Relaxed structures from a DFT study of the aqueous cleavage of the Zn-O bond of Zn(OH)(H2O)2-OSn(OH)3 (a cluster model of an oxide of In, Ga, Zn or Sn, such as IGZO or ITO) by OH⁻; 3 further explicit waters, hydrolysis

They can include metastable forms and fragments. Learned potentials proposed many of the starting structures.

The reactants' complex (15 H, 11 O, 1 Sn and 1 Zn atoms, charge -1, singlet), relaxed in B3LYP-D4 in a continuum of water:
28
pbc="F F F"
O 1.191 -0.282 1.706
Sn -0.865 -0.618 1.517
O -0.319 -2.607 1.098
O -0.943 -0.858 3.568
O -0.79 -0.263 -0.602
Zn 0.877 -0.549 -1.638
O -2.856 -1.116 1.277
O -1.161 1.442 1.575
O 1.201 -2.469 -0.995
O 1.02 -0.045 -3.471
O 0.06 2.5 -3.074
O 0.34 2.745 -0.227
O 2.081 0.659 -0.505
H 1.639 -1.101 1.964
H -1.1 -3.153 0.921
H -1.844 -1.103 3.826
H -3.404 -0.321 1.363
H -1.054 1.771 2.48
H 2.114 -2.685 -0.75
H -1.565 -0.676 -1.01
H 0.627 -2.6 -0.155
H 0.431 -0.576 -4.027
H 0.108 2.578 -2.1
H 0.392 1.586 -3.271
H 0.568 3.616 0.129
H -0.227 2.299 0.47
H 1.857 0.292 0.421
H 1.621 1.535 -0.49

The products' complex (15 H, 11 O, 1 Sn and 1 Zn atoms, charge -1, singlet), relaxed in B3LYP-D4 in a continuum of water:
28
pbc="F F F"
O -1.723 0.441 2.776
Sn 0.206 0.809 2.145
O 1.997 1.197 1.139
O -0.605 2.008 0.695
O 0.584 -1.16 2.212
Zn -0.114 -1.103 -1.468
O -0.424 -2.338 -0.015
O -0.087 -1.293 -3.389
O -1.602 0.29 -1.065
O 0.719 1.718 3.864
O -2.759 -1.286 0.874
O 1.671 -0.111 -1.144
O 1.647 0.687 -3.793
H -2.255 1.252 2.758
H 2.741 0.752 1.574
H 0.106 2.499 0.251
H -0.162 -3.25 -0.197
H 0.276 -2.148 -3.659
H 0.24 -1.625 1.401
H -2.22 -0.193 -0.46
H -1.233 1.013 -0.476
H 1.618 2.08 3.803
H -2.442 -0.698 1.604
H -1.965 -1.83 0.635
H 1.822 0.444 -0.319
H 1.847 0.432 -1.945
H 0.973 -0.059 -3.759
H 1.142 1.475 -4.04
